Relaxed structures from a DFT study of an S vacancy near the interface of h-BN on monolayer MoS2

They can include metastable forms and reference structures, such as a clean host or a free molecule. Learned potentials proposed many of the starting structures, and made any amorphous part.

A periodic cell (B126Mo26N126S51, charge -1, net moment 1 μB), relaxed in r2SCAN+rVV10:
329
Lattice="11.4384 0 0 0 19.8119 0 0 0 16.3476" pbc="T T T"
S 1.609 0.261 1.525
S 9.975 1.012 1.518
S 6.877 1.773 1.527
S 9.084 4.048 1.545
S 10.412 9.332 1.544
S 7.309 10.09 1.52
S 4.234 10.85 1.509
S 1.162 11.611 1.508
S 9.516 12.389 1.505
S 6.436 13.154 1.497
S 3.354 13.921 1.494
S 0.277 14.686 1.495
S 8.639 15.456 1.492
S 5.557 16.227 1.492
S 2.476 16.995 1.497
S 10.842 17.758 1.499
S 7.763 18.526 1.5
S 4.676 19.306 1.509
S 3.794 2.617 1.574
S 0.777 3.357 1.579
S 5.945 4.825 1.561
S 11.344 6.305 1.571
S 8.193 7.064 1.556
S 5.069 7.75 1.557
S 2.059 8.489 1.559
Mo 1.597 13.411 3.049
Mo 9.954 14.181 3.048
Mo 6.875 14.946 3.045
Mo 3.795 15.71 3.045
Mo 0.717 16.473 3.048
Mo 9.079 17.239 3.048
Mo 5.998 18.009 3.05
Mo 8.207 0.485 3.064
Mo 5.121 1.258 3.084
Mo 2.05 2.026 3.104
Mo 10.412 2.776 3.095
Mo 7.32 3.535 3.098
Mo 9.529 5.812 3.112
Mo 6.43 6.561 3.125
Mo 3.351 7.245 3.147
Mo 0.293 8.074 3.123
Mo 8.637 8.849 3.092
Mo 5.545 9.592 3.078
Mo 2.485 10.347 3.073
Mo 10.839 11.13 3.07
Mo 7.751 11.888 3.059
Mo 4.674 12.65 3.051
Mo 2.92 18.771 3.06
Mo 11.283 19.532 3.064
Mo 4.263 4.338 3.187
Mo 1.166 5.09 3.2
S 1.602 0.218 4.626
S 9.963 0.98 4.626
S 6.887 1.742 4.631
S 10.397 9.376 4.647
S 7.304 10.125 4.629
S 4.236 10.88 4.617
S 1.166 11.64 4.615
S 9.512 12.41 4.611
S 6.432 13.168 4.604
S 3.355 13.928 4.6
S 0.277 14.689 4.6
S 8.636 15.456 4.599
S 5.556 16.221 4.598
S 2.476 16.98 4.603
S 10.838 17.741 4.605
S 7.762 18.508 4.605
S 4.682 19.273 4.616
S 3.809 2.504 4.674
S 0.72 3.257 4.684
S 9.085 4.025 4.652
S 6.023 4.783 4.701
S 2.923 5.538 4.732
S 11.262 6.322 4.711
S 8.201 7.086 4.663
S 5.098 7.839 4.671
S 2.067 8.588 4.667
N 8.758 0.232 7.948
N 5.491 9.664 7.942
B 5.763 11.08 7.942
B 3.312 11.551 7.949
N 7.125 11.552 7.946
B 0.861 12.022 7.945
N 2.223 12.495 7.95
B 9.848 12.495 7.938
N 11.21 12.967 7.93
N 8.758 13.439 7.949
B 0.044 14.382 7.932
N 10.393 15.326 7.933
B 10.665 16.741 7.932
N 0.589 17.212 7.939
N 9.575 17.684 7.94
B 0.862 18.628 7.941
B 9.848 19.1 7.932
N 11.21 19.572 7.925
B 4.945 0.231 7.995
B 2.495 0.703 7.972
N 6.307 0.702 7.983
B 0.044 1.176 7.954
N 3.856 1.174 7.986
N 1.406 1.647 7.974
B 9.031 1.647 7.965
B 6.58 2.118 7.975
N 10.393 2.12 7.979
B 4.128 2.59 7.984
N 7.942 2.59 7.984
B 1.677 3.063 8.011
N 5.491 3.062 7.981
N 3.039 3.534 8.01
B 10.666 3.535 8.034
B 8.216 4.005 8.021
B 5.764 4.477 7.997
B 3.311 4.949 8.026
N 7.126 4.948 8.024
N 4.673 5.42 8.008
B 7.398 6.363 8.028
B 4.946 6.834 7.996
B 2.494 7.306 8.043
N 6.308 7.306 7.995
N 3.855 7.778 7.998
B 9.032 8.248 8.037
B 6.581 8.72 7.97
B 4.128 9.192 7.962
N 7.942 9.192 7.986
B 1.677 9.663 7.994
N 3.039 10.136 7.96
B 10.665 10.135 7.993
N 0.588 10.607 7.977
B 8.214 10.607 7.959
N 9.576 11.079 7.96
N 4.674 12.024 7.953
B 7.397 12.968 7.96
B 4.946 13.439 7.984
B 2.496 13.911 7.967
N 6.308 13.912 7.997
N 3.857 14.383 8.005
N 1.407 14.854 7.956
B 9.03 14.855 7.953
B 6.58 15.326 8.014
B 4.13 15.797 8.024
N 7.941 15.798 7.992
B 1.679 16.269 7.967
N 5.491 16.269 8.045
N 3.04 16.74 8.013
B 8.213 17.213 7.978
B 5.762 17.684 8.028
B 3.312 18.155 8.004
N 7.124 18.156 8.004
N 4.673 18.627 8.025
N 2.223 19.099 7.971
B 7.396 19.571 7.975
N 0.589 4.006 8.06
N 9.577 4.477 8.064
B 0.861 5.421 8.088
N 2.222 5.892 8.076
B 9.849 5.892 8.088
N 11.21 6.364 8.118
N 8.76 6.834 8.069
B 0.043 7.777 8.079
N 1.404 8.25 8.054
N 10.393 8.721 8.053
B 7.124 11.553 11.247
N 0.86 12.025 11.245
B 4.672 12.025 11.245
B 2.221 12.497 11.243
N 9.847 12.497 11.24
N 7.396 12.969 11.237
B 11.209 12.969 11.238
N 4.945 13.44 11.236
B 8.758 13.44 11.235
N 2.493 13.912 11.234
B 6.307 13.912 11.234
N 0.042 14.384 11.232
B 3.855 14.384 11.233
B 1.404 14.856 11.232
N 9.03 14.856 11.23
N 6.579 15.327 11.231
B 10.392 15.327 11.231
N 4.128 15.799 11.232
B 7.941 15.799 11.231
N 1.676 16.271 11.232
B 5.489 16.271 11.233
B 3.038 16.743 11.235
N 10.664 16.742 11.232
B 0.587 17.214 11.236
N 8.213 17.214 11.234
N 5.762 17.686 11.238
B 9.574 17.686 11.237
N 3.311 18.158 11.242
B 7.123 18.158 11.24
N 0.859 18.629 11.245
B 4.672 18.63 11.246
N 9.847 19.101 11.246
N 7.396 19.573 11.25
N 4.945 0.233 11.258
B 8.757 0.233 11.254
N 2.494 0.704 11.264
B 6.306 0.705 11.26
N 0.043 1.176 11.265
B 3.855 1.176 11.269
B 1.404 1.648 11.273
N 9.03 1.648 11.266
N 6.579 2.119 11.273
B 10.392 2.12 11.273
N 4.128 2.591 11.283
B 7.94 2.591 11.275
N 1.677 3.062 11.287
B 5.489 3.063 11.283
B 3.038 3.534 11.291
N 10.664 3.534 11.285
B 0.587 4.006 11.291
N 8.212 4.006 11.284
N 5.761 4.478 11.291
B 9.574 4.478 11.287
N 3.311 4.949 11.3
B 7.123 4.95 11.288
N 0.86 5.421 11.297
B 4.672 5.421 11.296
B 2.221 5.893 11.298
N 9.847 5.893 11.289
N 7.395 6.365 11.287
B 11.209 6.365 11.291
N 4.944 6.837 11.291
B 8.757 6.836 11.284
N 2.494 7.308 11.294
B 6.306 7.308 11.284
N 0.043 7.78 11.285
B 3.855 7.78 11.287
B 1.404 8.252 11.284
N 9.03 8.252 11.276
N 6.579 8.723 11.273
B 10.392 8.723 11.274
N 4.128 9.195 11.274
B 7.94 9.195 11.268
N 1.677 9.667 11.27
B 5.489 9.666 11.266
B 3.038 10.138 11.265
N 10.664 10.139 11.261
B 0.587 10.61 11.259
N 8.213 10.61 11.255
N 5.762 11.082 11.252
B 9.575 11.082 11.252
N 3.311 11.554 11.25
B 2.221 19.101 11.25
B 11.209 19.573 11.252
B 6.577 15.329 14.443
B 4.127 15.8 14.435
N 5.487 16.272 14.412
B 5.759 17.687 14.445
B 4.942 0.232 14.525
N 6.304 0.704 14.537
B 10.663 3.537 14.529
N 0.586 4.008 14.528
B 8.213 4.008 14.544
N 9.574 4.479 14.504
B 0.858 5.423 14.531
B 9.846 5.894 14.492
B 7.396 6.365 14.547
N 11.207 6.366 14.482
N 8.757 6.837 14.498
B 0.041 7.78 14.497
N 1.402 8.252 14.522
B 9.029 8.251 14.509
N 10.39 8.723 14.49
N 7.94 9.195 14.54
B 1.674 9.667 14.541
B 10.662 10.138 14.521
N 0.585 10.61 14.53
B 8.211 10.61 14.544
N 9.573 11.082 14.534
B 3.309 11.555 14.548
N 7.122 11.555 14.546
B 0.858 12.025 14.54
N 4.671 12.028 14.536
N 2.22 12.498 14.53
B 9.845 12.498 14.538
B 7.394 12.971 14.513
N 11.207 12.97 14.54
B 4.943 13.442 14.485
N 8.755 13.442 14.518
B 2.493 13.913 14.498
N 6.305 13.914 14.467
B 0.041 14.385 14.528
N 3.855 14.385 14.455
N 1.404 14.856 14.502
B 9.027 14.857 14.505
N 10.389 15.328 14.523
N 7.938 15.801 14.463
B 1.676 16.271 14.495
N 3.037 16.743 14.451
B 10.662 16.743 14.53
N 0.586 17.214 14.527
B 8.21 17.215 14.486
N 9.572 17.686 14.527
B 3.309 18.158 14.481
N 7.121 18.158 14.47
B 0.859 18.63 14.547
N 4.67 18.629 14.466
N 2.22 19.1 14.53
B 7.393 19.573 14.521
N 8.755 0.233 14.552
B 2.492 0.705 14.56
B 0.041 1.177 14.571
N 3.854 1.176 14.562
N 1.403 1.649 14.571
B 9.029 1.649 14.559
B 6.577 2.12 14.57
N 10.391 2.121 14.554
B 4.126 2.592 14.589
N 7.94 2.592 14.559
B 1.675 3.065 14.567
N 5.488 3.063 14.592
N 3.036 3.536 14.585
B 5.761 4.479 14.593
B 3.309 4.951 14.596
N 7.123 4.95 14.558
N 4.671 5.423 14.602
N 2.219 5.895 14.578
B 4.943 6.838 14.595
B 2.491 7.31 14.566
N 6.306 7.309 14.575
N 3.853 7.781 14.584
B 6.578 8.723 14.572
B 4.126 9.196 14.583
N 5.488 9.668 14.586
N 3.036 10.14 14.566
B 5.76 11.083 14.561
B 9.845 19.102 14.555
N 11.207 19.573 14.572

A periodic cell (B126Mo26N126S51, charge -1, net moment 1 μB), relaxed in r2SCAN+rVV10:
329
Lattice="11.4384 0 0 0 19.8119 0 0 0 16.3476" pbc="T T T"
S 5.46 0.199 1.5
S 2.386 0.964 1.5
S 10.746 1.728 1.498
S 7.658 2.501 1.507
S 4.59 3.274 1.526
S 1.523 4.029 1.509
S 9.86 4.787 1.519
S 6.76 5.6 1.549
S 3.783 6.357 1.55
S 0.629 7.065 1.522
S 11.179 10.082 1.539
S 1.956 12.354 1.539
S 10.289 13.116 1.52
S 7.217 13.879 1.52
S 4.146 14.643 1.512
S 1.061 15.414 1.506
S 9.417 16.178 1.5
S 6.34 16.944 1.499
S 3.261 17.711 1.498
S 0.182 18.475 1.495
S 8.54 19.24 1.495
S 8.898 7.822 1.571
S 2.918 9.324 1.556
S 8.028 10.791 1.573
S 5.034 11.54 1.553
Mo 0.623 0.447 3.049
Mo 9.859 17.966 3.048
Mo 6.779 18.73 3.05
Mo 8.982 1.211 3.051
Mo 5.903 1.974 3.063
Mo 2.827 2.741 3.062
Mo 11.192 3.505 3.058
Mo 8.101 4.266 3.079
Mo 5.037 5.039 3.105
Mo 1.964 5.802 3.073
Mo 10.303 6.55 3.085
Mo 4.227 8.093 3.138
Mo 1.088 8.823 3.086
Mo 9.412 9.579 3.105
Mo 3.282 11.101 3.115
Mo 0.183 11.867 3.083
Mo 8.531 12.62 3.086
Mo 5.461 13.384 3.083
Mo 2.383 14.154 3.071
Mo 10.736 14.912 3.06
Mo 7.658 15.676 3.058
Mo 4.58 16.44 3.055
Mo 1.499 17.204 3.051
Mo 3.7 19.495 3.051
Mo 7.192 7.286 3.183
Mo 6.297 10.338 3.183
S 5.459 0.186 4.608
S 2.38 0.952 4.606
S 10.747 1.718 4.604
S 7.668 2.472 4.617
S 4.58 3.234 4.628
S 1.512 4.014 4.616
S 9.875 4.765 4.623
S 0.636 7.049 4.629
S 11.193 10.089 4.64
S 1.937 12.388 4.642
S 10.295 13.144 4.628
S 7.223 13.908 4.625
S 4.143 14.675 4.623
S 1.056 15.433 4.614
S 9.418 16.191 4.608
S 6.34 16.953 4.607
S 3.259 17.716 4.605
S 0.18 18.478 4.602
S 8.541 19.238 4.602
S 6.798 5.503 4.686
S 3.71 6.312 4.657
S 9.001 7.808 4.674
S 5.925 8.571 4.722
S 2.844 9.312 4.667
S 8.11 10.858 4.673
S 5.026 11.642 4.692
B 2.266 0.489 7.934
N 1.176 1.433 7.948
B 1.449 2.848 7.947
N 2.811 3.319 7.945
N 1.994 5.678 7.944
B 8.803 14.639 7.932
B 6.351 15.11 7.939
N 10.165 15.11 7.942
N 7.713 15.583 7.917
N 5.261 16.055 7.941
N 2.81 16.526 7.949
B 10.437 16.526 7.933
N 0.36 16.998 7.936
B 7.985 16.999 7.93
B 5.535 17.47 7.938
N 9.347 17.471 7.937
B 3.083 17.941 7.929
B 0.631 18.414 7.932
N 4.446 18.414 7.939
N 1.994 18.886 7.924
B 4.719 0.017 7.963
N 8.53 0.018 8.013
N 6.08 0.489 8.009
N 3.629 0.96 7.953
B 11.252 0.962 7.972
B 8.802 1.433 8.035
B 6.352 1.904 8.032
N 10.163 1.904 8.018
B 3.901 2.376 7.967
N 5.263 2.846 8.014
B 10.435 3.319 8.003
N 0.358 3.791 7.963
B 7.985 3.79 8.047
B 5.535 4.262 8.011
N 9.346 4.262 8.028
B 3.084 4.735 7.95
N 6.896 4.733 8.041
B 0.631 5.207 7.954
N 4.446 5.205 7.979
B 9.619 5.677 7.997
B 7.168 6.149 8.011
N 10.98 6.149 7.971
B 4.718 6.622 7.987
N 8.53 6.62 8.001
B 2.267 7.094 7.975
N 6.079 7.092 8.002
N 3.628 7.566 7.995
B 11.254 7.565 7.983
N 1.177 8.037 7.999
B 8.803 8.036 7.987
B 6.351 8.508 8
N 10.165 8.508 7.997
B 3.9 8.981 8.033
N 7.713 8.98 7.991
B 1.45 9.452 8.041
N 5.261 9.452 8.034
B 10.438 9.923 8.013
B 7.986 10.395 7.989
B 5.533 10.867 8.033
N 9.348 10.866 8.002
N 6.895 11.338 8
B 9.62 12.28 7.989
B 7.168 12.752 7.971
N 10.982 12.752 8.02
B 4.716 13.224 8.022
N 8.53 13.224 7.955
B 2.266 13.695 8.04
N 6.077 13.696 7.974
N 3.627 14.168 8.022
B 11.254 14.166 7.988
N 1.177 14.639 8.005
B 3.899 15.582 7.967
B 1.449 16.053 7.958
N 6.897 17.943 7.951
B 9.619 18.887 7.968
B 7.169 19.358 7.991
N 10.981 19.358 7.96
N 7.713 2.375 8.063
N 2.811 9.924 8.071
N 0.361 10.395 8.053
B 3.083 11.339 8.079
B 0.633 11.809 8.056
N 4.444 11.811 8.068
N 1.994 12.282 8.084
N 4.716 0.017 11.233
B 8.529 0.017 11.233
N 2.265 0.488 11.233
B 6.077 0.489 11.236
B 3.626 0.96 11.237
N 11.252 0.96 11.234
B 1.175 1.432 11.238
N 8.801 1.432 11.239
N 6.35 1.904 11.244
B 10.163 1.904 11.241
N 3.898 2.375 11.246
B 7.712 2.376 11.247
N 1.448 2.847 11.246
N 10.435 3.319 11.25
N 11.252 14.168 11.25
B 1.175 14.64 11.247
N 8.801 14.64 11.248
N 6.35 15.112 11.247
B 10.163 15.111 11.244
N 3.899 15.584 11.243
B 7.712 15.583 11.243
N 1.448 16.055 11.237
B 5.261 16.055 11.241
B 2.809 16.527 11.237
N 10.435 16.527 11.235
B 0.359 16.998 11.233
N 7.984 16.998 11.234
N 5.533 17.47 11.233
B 9.346 17.47 11.232
N 3.082 17.942 11.231
B 6.895 17.942 11.233
N 0.631 18.414 11.23
B 4.443 18.414 11.232
B 1.992 18.885 11.231
N 9.618 18.885 11.23
N 7.167 19.357 11.232
B 10.98 19.357 11.231
B 5.26 2.847 11.252
B 2.809 3.319 11.252
B 0.358 3.791 11.253
N 7.984 3.791 11.258
N 5.533 4.262 11.265
B 9.345 4.263 11.26
N 3.082 4.734 11.265
B 6.894 4.734 11.269
N 0.631 5.206 11.264
B 4.444 5.206 11.272
B 1.992 5.678 11.27
N 9.618 5.678 11.271
N 7.167 6.149 11.282
B 10.98 6.149 11.272
N 4.716 6.621 11.285
B 8.528 6.621 11.281
N 2.265 7.092 11.28
B 6.078 7.093 11.288
B 3.626 7.564 11.286
N 11.252 7.564 11.279
B 1.175 8.036 11.281
N 8.801 8.036 11.287
N 6.35 8.508 11.296
B 10.162 8.508 11.283
N 3.899 8.979 11.291
B 7.711 8.979 11.291
N 1.448 9.451 11.282
B 5.26 9.451 11.292
B 2.809 9.923 11.284
N 10.435 9.923 11.281
B 0.358 10.394 11.277
N 7.984 10.394 11.286
N 5.533 10.866 11.287
B 9.345 10.866 11.279
N 3.082 11.338 11.277
B 6.894 11.338 11.281
N 0.63 11.81 11.269
B 4.443 11.809 11.277
B 1.992 12.281 11.267
N 9.618 12.281 11.268
N 7.167 12.753 11.269
B 10.979 12.753 11.262
N 4.716 13.225 11.265
B 8.528 13.224 11.262
N 2.265 13.697 11.256
B 6.077 13.696 11.26
B 3.626 14.168 11.254
N 8.526 0.017 14.446
B 8.797 1.433 14.437
N 7.708 2.375 14.427
N 1.99 12.28 14.448
B 4.714 0.017 14.501
B 2.262 0.488 14.53
N 6.075 0.488 14.458
N 3.624 0.96 14.516
B 11.248 0.961 14.491
N 1.171 1.432 14.521
B 6.348 1.904 14.455
N 10.159 1.904 14.454
B 3.897 2.375 14.524
B 1.444 2.847 14.541
N 5.258 2.846 14.491
B 10.431 3.319 14.491
N 0.354 3.79 14.535
B 7.98 3.79 14.473
B 5.53 4.261 14.527
N 9.341 4.261 14.488
N 6.891 4.733 14.512
B 9.614 5.676 14.545
B 1.446 9.451 14.519
N 2.807 9.923 14.505
N 0.356 10.394 14.499
B 3.079 11.338 14.482
B 0.629 11.808 14.478
N 4.44 11.809 14.501
B 9.616 12.28 14.545
N 10.978 12.752 14.496
B 4.712 13.223 14.507
B 2.261 13.694 14.466
N 6.073 13.696 14.543
N 3.623 14.167 14.479
B 11.25 14.166 14.504
N 1.172 14.638 14.479
N 10.16 15.11 14.537
B 3.895 15.581 14.512
B 1.444 16.053 14.51
N 5.257 16.055 14.534
N 2.806 16.525 14.516
B 10.432 16.526 14.533
N 0.355 16.998 14.525
B 7.981 16.999 14.536
B 5.53 17.47 14.526
N 9.343 17.471 14.523
B 3.079 17.941 14.531
N 6.892 17.943 14.51
B 0.627 18.413 14.524
N 4.441 18.413 14.52
N 1.989 18.885 14.533
B 9.614 18.886 14.489
B 7.165 19.358 14.47
N 10.976 19.358 14.496
N 2.807 3.317 14.555
B 3.079 4.733 14.577
B 0.627 5.205 14.567
N 4.441 5.204 14.572
N 1.989 5.677 14.588
B 7.164 6.148 14.569
N 10.976 6.148 14.564
B 4.713 6.62 14.593
N 8.525 6.619 14.572
B 2.262 7.093 14.578
N 6.074 7.092 14.604
N 3.623 7.565 14.58
B 11.25 7.564 14.57
N 1.173 8.037 14.554
B 8.798 8.035 14.597
B 6.347 8.508 14.614
N 10.161 8.508 14.577
B 3.895 8.98 14.565
N 7.709 8.979 14.611
N 5.257 9.452 14.595
B 10.434 9.923 14.552
B 7.981 10.395 14.595
B 5.529 10.867 14.563
N 9.344 10.866 14.566
N 6.891 11.338 14.575
B 7.163 12.752 14.565
N 8.526 13.224 14.563
B 8.798 14.639 14.559
B 6.346 15.111 14.551
N 7.708 15.583 14.563

A periodic cell (B126Mo26N126S51), relaxed in r2SCAN+rVV10:
329
Lattice="11.4384 0 0 0 19.8119 0 0 0 16.3476" pbc="T T T"
S 1.735 0.13 1.529
S 10.099 0.873 1.512
S 7.001 1.631 1.512
S 9.199 3.908 1.525
S 8.311 6.926 1.549
S 10.545 9.193 1.545
S 7.44 9.962 1.524
S 4.366 10.728 1.515
S 1.294 11.484 1.515
S 9.651 12.257 1.513
S 6.569 13.025 1.505
S 3.487 13.792 1.503
S 0.409 14.557 1.504
S 8.771 15.323 1.5
S 5.688 16.092 1.5
S 2.606 16.863 1.505
S 10.971 17.626 1.505
S 7.891 18.387 1.501
S 4.803 19.167 1.508
S 3.9 2.465 1.553
S 0.907 3.2 1.557
S 6.045 4.684 1.559
S 0.044 6.159 1.567
S 5.19 7.633 1.561
S 2.19 8.37 1.561
Mo 8.33 0.353 3.06
Mo 5.244 1.127 3.073
Mo 2.175 1.902 3.108
Mo 10.532 2.644 3.078
Mo 7.432 3.395 3.08
Mo 9.654 5.664 3.094
Mo 6.539 6.423 3.117
Mo 0.432 7.929 3.12
Mo 8.765 8.707 3.09
Mo 5.675 9.463 3.081
Mo 2.615 10.22 3.079
Mo 10.973 10.993 3.075
Mo 7.885 11.756 3.066
Mo 4.807 12.521 3.06
Mo 1.729 13.282 3.059
Mo 10.087 14.049 3.057
Mo 7.008 14.815 3.054
Mo 3.927 15.581 3.054
Mo 0.848 16.345 3.057
Mo 9.208 17.109 3.054
Mo 6.127 17.878 3.054
Mo 3.049 18.643 3.066
Mo 11.408 19.405 3.067
Mo 4.325 4.192 3.15
Mo 1.341 4.926 3.155
Mo 3.475 7.136 3.155
S 1.727 0.091 4.631
S 10.086 0.856 4.622
S 7.009 1.611 4.623
S 9.198 3.888 4.636
S 10.529 9.227 4.645
S 7.439 9.988 4.632
S 4.368 10.751 4.625
S 1.296 11.509 4.624
S 9.646 12.275 4.618
S 6.567 13.037 4.613
S 3.488 13.799 4.611
S 0.408 14.56 4.61
S 8.768 15.326 4.608
S 5.689 16.091 4.607
S 2.607 16.852 4.612
S 10.965 17.615 4.613
S 7.89 18.38 4.609
S 4.813 19.147 4.617
S 3.944 2.391 4.667
S 0.838 3.152 4.67
S 6.109 4.638 4.673
S 3.048 5.415 4.722
S 11.412 6.153 4.68
S 8.326 6.935 4.651
S 5.225 7.708 4.674
S 2.195 8.459 4.675
N 8.719 0.274 7.933
B 0.005 1.217 7.949
N 5.452 9.707 7.946
N 2.999 10.179 7.949
B 5.724 11.123 7.941
B 3.273 11.595 7.944
N 7.086 11.594 7.946
N 4.635 12.067 7.941
B 9.809 12.537 7.945
N 11.171 13.009 7.938
N 8.719 13.481 7.939
B 0.005 14.425 7.944
B 8.991 14.897 7.943
N 10.354 15.368 7.934
B 10.626 16.783 7.94
N 9.536 17.727 7.934
B 9.809 19.142 7.929
N 11.171 19.613 7.931
B 4.906 0.272 8.002
B 2.455 0.744 7.984
N 6.267 0.745 7.979
N 3.817 1.216 7.991
N 1.366 1.689 7.968
B 8.992 1.689 7.951
B 6.541 2.16 7.972
N 10.354 2.162 7.958
B 4.089 2.632 7.983
N 7.903 2.633 7.97
B 1.638 3.104 7.994
N 5.451 3.104 7.978
N 3 3.576 7.992
B 10.626 3.577 8.01
N 0.549 4.048 8.026
B 8.176 4.048 8.011
B 5.724 4.519 7.995
N 9.537 4.52 8.043
B 3.272 4.991 8.007
N 7.086 4.991 8.019
N 4.634 5.462 7.997
N 2.182 5.935 8.04
B 7.359 6.406 8.037
B 4.907 6.877 7.994
B 2.454 7.349 8.021
N 6.269 7.348 8.007
N 3.817 7.82 7.983
N 1.365 8.293 8.035
B 6.542 8.763 7.987
B 4.089 9.235 7.957
N 7.903 9.235 8.01
B 1.637 9.707 7.988
B 10.625 10.178 8.006
N 0.548 10.65 7.981
B 8.175 10.65 7.975
N 9.536 11.121 7.974
B 0.822 12.065 7.953
N 2.184 12.538 7.95
B 7.357 13.01 7.951
B 4.907 13.482 7.974
B 2.457 13.953 7.975
N 6.268 13.954 7.977
N 3.818 14.425 8.003
N 1.367 14.897 7.973
B 6.54 15.369 7.997
B 4.09 15.84 8.031
N 7.902 15.841 7.971
B 1.64 16.311 7.992
N 5.451 16.312 8.037
N 3.001 16.783 8.035
N 0.55 17.254 7.963
B 8.174 17.255 7.964
B 5.723 17.727 8.026
B 3.273 18.198 8.027
N 7.084 18.198 7.991
B 0.822 18.67 7.963
N 4.634 18.67 8.035
N 2.184 19.141 7.997
B 7.357 19.613 7.966
B 0.821 5.463 8.057
B 9.809 5.934 8.077
N 11.17 6.406 8.091
N 8.72 6.877 8.076
B 0.004 7.821 8.069
B 8.992 8.292 8.055
N 10.353 8.764 8.061
B 7.085 11.594 11.25
N 0.821 12.066 11.249
B 4.634 12.065 11.249
B 2.183 12.537 11.247
N 9.809 12.537 11.244
N 7.358 13.009 11.241
B 11.17 13.009 11.243
N 4.906 13.48 11.24
B 8.719 13.48 11.239
N 2.455 13.952 11.239
B 6.268 13.952 11.238
N 0.004 14.424 11.237
B 3.817 14.424 11.238
B 1.366 14.896 11.238
N 8.992 14.896 11.235
N 6.541 15.367 11.235
B 10.353 15.367 11.236
N 4.089 15.839 11.237
B 7.902 15.839 11.235
N 1.638 16.311 11.238
B 5.451 16.311 11.237
B 3 16.783 11.239
N 10.625 16.783 11.237
B 0.549 17.254 11.24
N 8.175 17.254 11.237
N 5.723 17.726 11.241
B 9.536 17.726 11.24
N 3.272 18.198 11.245
B 7.085 18.198 11.242
N 0.821 18.669 11.247
B 4.634 18.67 11.247
N 9.809 19.141 11.247
N 7.358 19.613 11.25
N 4.906 0.273 11.257
B 8.719 0.273 11.253
N 2.455 0.744 11.263
B 6.268 0.744 11.259
N 0.004 1.216 11.264
B 3.817 1.216 11.267
B 1.366 1.688 11.271
N 8.992 1.688 11.263
N 6.54 2.16 11.27
B 10.353 2.159 11.269
N 4.089 2.631 11.28
B 7.902 2.631 11.271
N 1.638 3.103 11.283
B 5.451 3.103 11.279
B 3 3.575 11.287
N 10.626 3.574 11.279
B 0.549 4.046 11.286
N 8.174 4.046 11.279
N 5.723 4.518 11.287
B 9.536 4.518 11.281
N 3.272 4.99 11.295
B 7.085 4.99 11.283
N 0.821 5.461 11.292
B 4.634 5.461 11.291
B 2.183 5.933 11.293
N 9.809 5.933 11.284
N 7.357 6.405 11.283
B 11.17 6.405 11.287
N 4.906 6.877 11.288
B 8.719 6.877 11.28
N 2.455 7.348 11.29
B 6.268 7.348 11.281
N 0.004 7.82 11.282
B 3.817 7.82 11.285
B 1.366 8.292 11.282
N 8.991 8.292 11.274
N 6.54 8.763 11.272
B 10.353 8.764 11.273
N 4.089 9.235 11.274
B 7.902 9.235 11.267
N 1.638 9.707 11.27
B 5.451 9.707 11.267
B 3 10.179 11.266
N 10.626 10.179 11.262
B 0.549 10.65 11.261
N 8.174 10.65 11.256
N 5.723 11.122 11.254
B 9.536 11.122 11.254
N 3.272 11.594 11.253
B 2.183 19.141 11.252
B 11.17 19.613 11.252
B 4.088 15.84 14.44
N 5.449 16.312 14.43
N 2.998 16.783 14.44
B 4.904 0.272 14.513
B 2.453 0.743 14.547
N 6.265 0.744 14.534
B 10.623 3.576 14.541
B 8.173 4.047 14.54
N 9.535 4.519 14.51
B 0.818 5.463 14.548
B 9.807 5.934 14.489
B 7.357 6.405 14.53
N 11.168 6.406 14.496
N 8.717 6.877 14.482
B 0.001 7.821 14.502
N 1.363 8.292 14.54
B 8.99 8.291 14.488
N 10.351 8.763 14.481
N 7.901 9.235 14.515
B 10.623 10.178 14.512
B 8.172 10.65 14.53
N 0.546 10.65 14.533
N 9.534 11.122 14.524
N 7.083 11.594 14.549
B 0.819 12.066 14.541
N 2.181 12.539 14.541
B 9.806 12.537 14.539
B 7.355 13.01 14.53
N 11.168 13.009 14.542
B 4.904 13.482 14.505
N 8.717 13.482 14.537
B 2.454 13.954 14.502
N 6.266 13.954 14.497
B 0.003 14.425 14.528
N 3.816 14.425 14.47
N 1.365 14.896 14.498
B 8.989 14.897 14.525
B 6.538 15.369 14.47
N 10.351 15.368 14.533
N 7.899 15.84 14.495
B 1.637 16.311 14.481
B 10.624 16.783 14.531
N 0.548 17.254 14.513
B 8.171 17.255 14.507
B 5.721 17.726 14.451
N 9.533 17.726 14.541
B 3.27 18.197 14.463
N 7.082 18.198 14.486
B 0.82 18.669 14.531
N 4.631 18.67 14.457
N 2.181 19.14 14.509
B 7.354 19.612 14.527
N 8.716 0.273 14.564
B 0.002 1.216 14.573
N 3.815 1.215 14.552
N 1.364 1.688 14.575
B 8.989 1.688 14.565
B 6.538 2.159 14.565
N 10.351 2.161 14.568
B 4.087 2.631 14.586
N 7.9 2.632 14.561
B 1.636 3.104 14.579
N 5.449 3.103 14.591
N 2.997 3.575 14.599
N 0.547 4.048 14.552
B 5.722 4.519 14.589
B 3.27 4.991 14.608
N 7.084 4.99 14.552
N 4.632 5.462 14.61
N 2.18 5.934 14.596
B 4.905 6.877 14.593
B 2.452 7.35 14.58
N 6.267 7.348 14.561
N 3.814 7.821 14.596
B 6.539 8.764 14.553
B 4.087 9.236 14.589
B 1.635 9.707 14.552
N 5.45 9.707 14.583
N 2.997 10.18 14.582
B 5.722 11.123 14.564
B 3.27 11.595 14.561
N 4.632 12.067 14.554
B 9.806 19.141 14.56
N 11.169 19.612 14.569
